Relaxed structures from a DFT study of the gas-phase reaction WF6 + cyclo[CH2SiH2CH2SiH2] → W(CH2SiH2CH2SiH2F)F5; second reactant: a molecular model of a carbosilane ring of two Si, surface modeled: a low-k organosilicate

They can include metastable forms and fragments. Learned potentials proposed many of the starting structures.

A free molecule (2 C, 6 F, 8 H, 2 Si and 1 W atoms, singlet), relaxed in ωB97X-D3(BJ):
19
pbc="F F F"
W -0.171 1.933 1.25
C -0.107 1.264 -0.717
H 0.233 2.109 -1.337
H -1.082 0.905 -1.074
Si 1.13 -0.154 -0.918
H 2.47 0.319 -0.487
H 1.182 -0.463 -2.373
C 0.614 -1.675 0.027
H 1.439 -2.406 -0.04
H 0.481 -1.424 1.089
Si -0.909 -2.492 -0.643
H -1.632 -3.279 0.383
H -0.566 -3.347 -1.806
F -1.929 -1.366 -1.187
F 1.123 0.889 2.06
F 1.26 3.05 0.945
F -1.024 2.384 2.85
F -1.285 0.447 1.376
F -1.227 3.305 0.603
